Relaxed structures from a DFT study of interstitial H near the interface of SiO2 on the polar faces of GaN

They can include metastable forms and reference structures, such as a clean host or a free molecule. Learned potentials proposed many of the starting structures, and made any amorphous part.

A periodic cell (Ga158H13N150O146Si66, charge +1), relaxed in HSE06:
533
Lattice="11.0371 11.4701 0 -11.9201 11.4701 0 0.483 -0.349 25.1699" pbc="T T T"
N -9.166 8.867 0.439
N -2.996 7.225 0.497
N -3.446 18.705 0.52
N -6.87 11.132 0.605
N -2.071 4.224 0.707
N 0.149 6.576 0.69
N -6.054 8.027 0.684
N 5.451 8.063 0.747
N 4.611 11.134 0.671
N -2.533 15.675 0.699
N 5.824 16.375 0.746
N 2.791 17.219 0.725
N -0.311 17.965 0.727
N 1.028 3.509 0.848
N 3.219 5.758 0.752
N -0.732 9.602 0.838
N -3.741 10.362 0.841
N 1.483 11.923 0.78
N 0.584 14.948 0.84
N -5.673 16.383 0.755
N -1.199 21.06 0.832
N -1.153 1.225 0.907
N 2.38 8.839 0.876
N 7.738 10.389 0.872
N -10.02 11.956 0.855
N -1.591 12.676 0.896
N -4.709 13.414 0.897
N 6.777 13.43 0.912
N -7.793 14.207 0.968
N 3.683 14.2 0.986
Ga -7.394 9.366 1.217
Ga -0.329 4.8 1.334
Ga -3.449 5.462 1.272
Ga -1.218 7.779 1.282
Ga -4.268 8.558 1.319
Ga -10.437 10.112 1.323
Ga -3.9 16.928 1.268
Ga 1.449 18.551 1.271
Ga -1.648 19.228 1.263
Ga -2.479 2.472 1.446
Ga 2.787 4.008 1.448
Ga 5.007 6.236 1.397
Ga 1.891 7.033 1.408
Ga 7.238 8.578 1.362
Ga 4.17 9.384 1.397
Ga 1.042 10.121 1.396
Ga -5.148 11.6 1.384
Ga 6.345 11.625 1.422
Ga -8.187 12.371 1.358
Ga 3.294 12.367 1.401
Ga -2.93 13.924 1.436
Ga 2.335 15.482 1.446
Ga -0.788 16.223 1.365
Ga 4.567 17.692 1.373
Ga 0.576 1.739 1.5
Ga -2.015 10.91 1.498
Ga 9.476 10.924 1.503
Ga 0.148 13.177 1.475
Ga -6.026 14.679 1.527
Ga 5.452 14.683 1.531
N -7.378 9.333 3.216
N -1.655 19.263 3.249
N -0.316 4.76 3.303
N -3.409 5.519 3.258
N -6.483 6.273 3.312
N 4.995 6.28 3.338
N 1.901 7.045 3.349
N -1.217 7.8 3.26
N -4.279 8.552 3.273
N 7.212 8.558 3.309
N 4.134 9.343 3.343
N -10.446 10.089 3.281
N 1.028 10.101 3.335
N -5.158 11.606 3.341
N -8.23 12.376 3.333
N -0.764 16.207 3.318
N -3.851 16.985 3.258
N 1.466 18.534 3.25
N 0.595 1.704 3.418
N -2.511 2.465 3.394
N 2.782 3.994 3.38
N -2.052 10.863 3.417
N 9.434 10.87 3.424
N 6.327 11.618 3.374
N 3.243 12.374 3.36
N 0.159 13.158 3.397
N -2.955 13.923 3.384
N -6.04 14.678 3.439
N 5.436 14.683 3.443
N 2.333 15.465 3.374
Ga -2.967 7.281 3.945
Ga -6.057 8.066 3.921
Ga -9.121 8.833 3.931
Ga 2.783 17.26 3.95
Ga -0.31 18.007 3.905
Ga -3.394 18.745 3.949
Ga -1.176 1.194 4.029
Ga 1.009 3.501 3.996
Ga -2.086 4.268 3.96
Ga -5.153 5.019 3.983
Ga 3.236 5.774 3.993
Ga 0.116 6.538 3.952
Ga 5.449 8.057 3.981
Ga 2.361 8.835 3.98
Ga -0.733 9.564 3.975
Ga -3.836 10.33 3.97
Ga 7.656 10.338 3.99
Ga -6.925 11.093 3.958
Ga 4.569 11.115 4.018
Ga -10 11.867 3.964
Ga 1.476 11.872 4.004
Ga -1.618 12.657 4.021
Ga -4.718 13.385 4.008
Ga 6.767 13.401 4.021
Ga -7.823 14.162 4.007
Ga 3.653 14.174 4.013
Ga 0.565 14.957 3.994
Ga -2.537 15.726 3.963
Ga -5.592 16.482 3.988
Ga -1.165 21.029 3.95
N 1.003 3.478 5.928
N -2.096 4.261 5.912
N -5.165 5.017 5.928
N 3.242 5.77 5.927
N 0.127 6.534 5.909
N -2.968 7.29 5.904
N -6.046 8.061 5.891
N 5.442 8.055 5.937
N -9.121 8.838 5.891
N 2.358 8.841 5.931
N -0.727 9.568 5.919
N -3.836 10.331 5.923
N 7.647 10.335 5.941
N -6.926 11.097 5.92
N -10.018 11.863 5.916
N 1.46 11.866 5.944
N -4.737 13.394 5.942
N 0.561 14.94 5.924
N -2.541 15.723 5.912
N -5.605 16.481 5.933
N 2.794 17.246 5.893
N -0.306 18 5.875
N -3.403 18.754 5.909
N -1.163 21.037 5.901
N -1.182 1.177 5.973
N 4.557 11.11 5.965
N -1.624 12.644 5.966
N 6.744 13.403 5.953
N -7.834 14.172 5.955
N 3.644 14.177 5.959
Ga -2.527 2.469 6.539
Ga -0.325 4.74 6.546
Ga 1.913 7.046 6.526
Ga 9.429 10.832 6.548
Ga -2.973 13.931 6.535
Ga -0.766 16.211 6.529
Ga 1.471 18.519 6.505
Ga -1.637 19.27 6.538
Ga 0.605 1.685 6.566
Ga 2.757 3.999 6.566
Ga -3.417 5.52 6.593
Ga -6.488 6.283 6.57
Ga 4.998 6.274 6.595
Ga -1.208 7.802 6.555
Ga -4.287 8.557 6.572
Ga 7.207 8.557 6.587
Ga -7.36 9.319 6.57
Ga 4.124 9.321 6.596
Ga -10.454 10.092 6.572
Ga 1.02 10.092 6.596
Ga -2.061 10.832 6.551
Ga -5.158 11.607 6.563
Ga 6.332 11.616 6.582
Ga -8.261 12.37 6.552
Ga 3.216 12.381 6.574
Ga 0.156 13.156 6.578
Ga -6.053 14.694 6.557
Ga 5.426 14.703 6.559
Ga 2.313 15.479 6.553
Ga -3.857 16.985 6.596
N 1.489 18.52 8.432
N 0.615 1.674 8.522
N 2.721 4.013 8.502
N -0.333 4.719 8.486
N 1.932 7.049 8.45
N -1.215 7.801 8.503
N -4.28 8.559 8.536
N 7.208 8.56 8.546
N -7.347 9.315 8.544
N -2.043 10.816 8.497
N 9.445 10.816 8.495
N -5.151 11.609 8.517
N 6.333 11.615 8.532
N -8.273 12.374 8.501
N 3.203 12.378 8.518
N 0.168 13.144 8.531
N -2.993 13.926 8.462
N 8.488 13.932 8.465
N -6.07 14.702 8.503
N 5.408 14.707 8.503
N 2.277 15.49 8.491
N -0.777 16.19 8.472
N 4.55 17.747 8.532
N -1.649 19.272 8.49
N 0.581 21.566 8.546
N -3.442 5.513 8.557
N 4.996 6.273 8.55
N 4.133 9.318 8.567
N 1.018 10.096 8.566
N -3.883 16.979 8.558
Ga 0.162 6.524 9.011
Ga -1.65 12.646 9.018
Ga 9.835 12.649 9.011
Ga -0.278 17.993 9.002
Ga -2.103 4.226 9.134
Ga -6.928 11.134 9.114
Ga 4.554 11.139 9.124
Ga -4.751 13.417 9.123
Ga 6.731 13.427 9.126
Ga -7.866 14.199 9.057
Ga 3.61 14.209 9.052
Ga -2.544 15.691 9.129
Ga 1.896 20.27 9.138
Ga 0.981 3.463 9.191
Ga 3.22 5.774 9.182
Ga -2.967 7.286 9.201
Ga -6.016 8.027 9.206
Ga 5.47 8.027 9.212
Ga 2.338 8.799 9.155
Ga -0.732 9.548 9.211
Ga -3.804 10.343 9.166
Ga 7.685 10.346 9.164
Ga -10.007 11.867 9.223
Ga 1.468 11.869 9.232
Ga 0.538 14.939 9.182
Ga -5.651 16.456 9.246
Ga 5.825 16.464 9.24
Ga 2.777 17.249 9.176
Ga -3.398 18.752 9.195
Ga -1.164 21.017 9.203
N 0.222 6.524 10.877
N -1.684 12.654 10.895
N 9.797 12.658 10.887
N -7.933 14.229 10.939
N 3.541 14.236 10.93
N -0.221 17.99 10.868
N -2.122 4.209 11.072
N 3.229 5.768 11.102
N 2.378 8.804 11.106
N -3.739 10.367 11.113
N 7.748 10.371 11.108
N -6.944 11.149 11.089
N 4.536 11.158 11.099
N -4.794 13.421 11.069
N 6.685 13.432 11.072
N -2.564 15.671 11.068
N 2.786 17.24 11.1
N 1.934 20.273 11.087
N 0.899 3.433 11.211
N -2.971 7.268 11.176
N -5.998 8.047 11.23
N 5.487 8.052 11.229
N -0.694 9.486 11.239
N 0.456 14.905 11.202
N -3.404 18.734 11.169
N -1.126 20.957 11.24
N -9.988 11.874 11.282
N 1.486 11.875 11.296
N -5.707 16.428 11.262
N 5.77 16.434 11.255
Ga -7.349 9.344 11.462
Ga 4.136 9.349 11.466
Ga -0.375 4.846 11.608
Ga -0.819 16.314 11.604
Ga 0.44 1.575 11.692
Ga -1.134 7.599 11.666
Ga -1.944 10.906 11.677
Ga 9.545 10.91 11.664
Ga -5.125 11.627 11.692
Ga 6.361 11.634 11.679
Ga -8.169 12.514 11.719
Ga 3.306 12.525 11.716
Ga -0.003 13.052 11.68
Ga -3.001 13.88 11.662
Ga 8.483 13.886 11.656
Ga -6.199 14.585 11.706
Ga 5.275 14.597 11.697
Ga -1.571 19.069 11.662
Ga 2.72 3.999 11.781
Ga -3.462 5.45 11.771
Ga 1.896 6.998 11.786
Ga 2.275 15.473 11.778
Ga -3.9 16.917 11.766
Ga 1.452 18.473 11.777
Ga -4.211 8.618 11.878
Ga 7.278 8.616 11.86
Ga 1.082 10.027 11.919
Ga 0.654 21.501 11.919
Ga 4.907 6.273 11.968
Ga 4.463 17.739 11.979
O -0.863 6.047 13.061
O -1.299 17.501 13.062
O -1.002 11.767 13.19
O 10.519 11.799 13.171
O -7.025 13.483 13.175
O 4.422 13.529 13.17
H 2.741 3.94 13.309
H 1.685 6.907 13.299
H 2.285 15.397 13.307
H 1.231 18.403 13.29
O -5.31 11.263 13.422
O 6.202 11.281 13.413
O -3.013 13.431 13.419
O 8.492 13.446 13.414
O -3.303 5.293 13.562
O -3.744 16.764 13.556
O -4.083 8.919 13.674
O 7.428 8.922 13.651
O -10.026 9.731 13.665
O 1.375 9.684 13.671
O 4.725 6.427 13.794
O 4.302 17.834 13.813
Si -1.884 5.568 14.242
Si -2.136 12.37 14.247
Si 9.377 12.386 14.232
Si -2.325 17.027 14.243
Si -4.437 10.33 14.39
Si 7.087 10.335 14.359
O 8.498 11.104 14.716
O 3.534 10.559 14.817
O -3.028 11.106 14.755
Si -6.973 13.843 14.778
Si 4.485 13.899 14.767
Si 2.323 9.461 14.932
O -5.896 15.072 14.873
O 5.576 15.111 14.859
O -1.337 4.239 14.951
O 3.033 8.018 15.033
Si -9.129 9.461 14.959
O -7.959 10.597 14.97
O -1.798 15.691 14.958
O 2.665 19.505 14.969
Si 3.873 6.64 15.146
Si 3.425 18.094 15.147
O 2.808 5.412 15.344
O -1.892 6.799 15.294
O -8.445 14.3 15.257
O 3.036 14.35 15.318
O 2.307 16.906 15.31
O -2.324 18.25 15.301
O -0.924 1.659 15.461
O -1.389 13.117 15.47
O 6.09 10.205 15.647
O 4.966 12.637 15.635
O 0.96 3.457 15.669
O -5.408 10.198 15.695
O -6.506 12.626 15.719
O 0.5 14.904 15.685
Si 4.722 11.048 15.813
Si -0.607 3.181 15.921
Si 2.483 3.93 15.897
Si -1.071 14.637 15.933
Si 2.003 15.444 15.92
O -4.186 5.853 16.026
Si -6.765 11.042 15.971
O -4.601 17.273 16.031
Si 6.298 15.781 16.146
Si -5.183 15.745 16.163
O 1.494 9.683 16.303
O 1.053 21.033 16.311
Si -3.016 6.929 16.431
Si -3.45 18.369 16.437
O -6.804 6.685 16.601
O 4.74 6.739 16.557
O 8.137 8.476 16.644
O -3.311 8.514 16.654
O -4.053 14.734 16.707
O 7.453 14.783 16.662
O -1.048 9.972 16.829
O -1.46 21.275 16.837
O 4.168 10.815 17.315
O 5.161 15.839 17.303
O -6.336 15.858 17.299
Si 0.392 9.524 17.434
O -1.153 3.33 17.458
O 2.662 3.93 17.483
Si 8.981 9.602 17.462
Si -2.519 9.675 17.463
O -7.254 10.784 17.49
O -1.612 14.783 17.473
O 2.138 15.524 17.506
Si 0.006 21.022 17.507
O 8.078 10.934 17.628
O -3.472 10.955 17.689
Si 5.207 5.865 17.86
O -2.452 6.441 17.864
Si 4.747 17.295 17.898
O -2.884 17.906 17.877
Si -2.687 3.181 18.011
O 0.288 7.989 17.991
Si -3.142 14.644 18.049
O 0.059 19.597 18.3
O -10.652 10.76 18.535
O -4.962 6.348 18.724
O 6.52 6.364 18.72
O 0.869 10.508 18.681
Si 4.383 11.378 18.792
O -3.391 13.262 18.834
O 8.082 13.256 18.76
Si 2.673 4.74 18.853
O 3.967 5.723 18.892
Si 7.527 11.756 18.919
Si 2.201 16.222 18.939
O 1.316 5.638 18.997
O -2.101 9.235 18.977
O 9.32 9.17 18.99
Si -7.102 11.269 19.024
O 5.925 11.715 19.032
Si -3.985 11.776 19.002
O 3.576 17.09 18.996
O -3.157 4.313 19.081
Si -3.417 5.912 19.052
O 3.527 12.72 19.062
O -3.609 15.794 19.099
Si -3.852 17.398 19.073
O -5.566 11.737 19.191
O 0.953 17.213 19.205
Si 0.833 7.147 19.263
O -8.001 12.597 19.269
O 2.231 7.944 19.589
Si 0.507 18.723 19.591
O 3.834 10.162 19.767
O 2.182 14.953 19.944
O 2.774 3.597 19.964
O -7.526 10.028 20.002
Si -10.8 11.268 20.071
Si 0.691 11.094 20.17
O 1.806 19.437 20.237
O 1.599 1.321 20.332
Si 9.354 10.081 20.334
O -3.38 11.061 20.338
O 8.067 11.053 20.28
Si -8.86 13.517 20.297
Si 2.724 13.475 20.253
O -2.91 6.574 20.43
Si 2.88 9.105 20.439
Si -2.114 10.084 20.354
O -0.269 7.136 20.482
O 10.613 11.077 20.481
O 1.445 12.459 20.508
O -3.373 18.054 20.46
O -0.841 11.08 20.582
O -0.741 18.595 20.64
Si -8.664 9.316 20.929
O -9.897 10.353 21.04
O 1.451 9.882 21.128
Si -1.722 7.321 21.224
Si -2.207 18.819 21.285
O -2.017 8.902 21.428
O 3.713 13.666 21.504
O -2.529 20.4 21.451
O -7.99 13.645 21.649
O 3.214 8.567 21.923
O -6.548 11.54 22.347
O 4.837 11.498 22.43
O -8.253 8.905 22.452
Si 1.841 9.035 22.667
O -1.808 6.754 22.763
Si -7.097 12.969 22.797
Si 4.45 13.009 22.778
O -2.303 18.242 22.819
O 0.923 7.888 23.238
O -5.748 8.969 23.412
O 5.693 8.996 23.414
O 4.894 4.578 23.519
O 2.323 5.287 23.521
O 5.692 13.748 23.506
O 4.485 15.929 23.531
O -0.869 16.099 23.541
O 0.679 19.131 23.533
O -1.633 2.309 23.601
O -0.381 4.698 23.586
O -4.498 6.57 23.641
O 0.673 12.493 23.643
O -2.094 13.721 23.608
O -5.914 13.782 23.55
O -3.567 15.883 23.646
O 1.899 16.521 23.572
O 1.133 1.197 23.746
O -3.07 4.496 23.66
O 6.961 6.605 23.701
O 2.105 10.243 23.679
O -3.138 8.62 23.816
O -1.552 10.633 23.822
Ga -5.863 10.711 23.781
O 9.895 10.694 23.833
O -4.109 11.212 23.803
O 3.854 18.378 23.804
Si 1.853 20.177 23.785
Ga 0.749 6.084 23.892
Si -2.932 7.028 23.913
O 4.266 7.025 23.935
O 8.302 8.672 23.856
O -9.804 10.215 23.877
Ga 5.59 10.716 23.855
O 7.331 11.249 23.852
O 3.226 12.752 23.89
Ga 0.334 17.379 23.937
O -8.215 12.522 23.95
Si -2.128 15.259 24.045
Ga -5.345 15.535 23.966
Ga 6.196 15.514 23.962
Si -3.4 18.558 23.96
Ga -0.617 0.93 24.103
Si -1.64 3.837 24.058
Si 3.767 5.496 24.126
Si -5.73 7.568 24.086
Si 5.745 7.625 24.15
Ga -1.068 12.354 24.103
Si 3.348 16.857 24.102
Si -3.02 10.15 24.244
Si 1.973 11.793 24.204
Si 8.442 10.203 24.274
Si -9.594 11.762 24.269
H 1.523 3.092 24.998
H 2.908 8.456 25.033
H -0.311 9.361 24.994
H -4.255 13.04 25.043
H 1.092 14.584 24.988
H -0.772 20.828 24.987
H 7.227 13.036 25.058
H -7.232 13.878 25.124
H 4.207 13.861 25.14
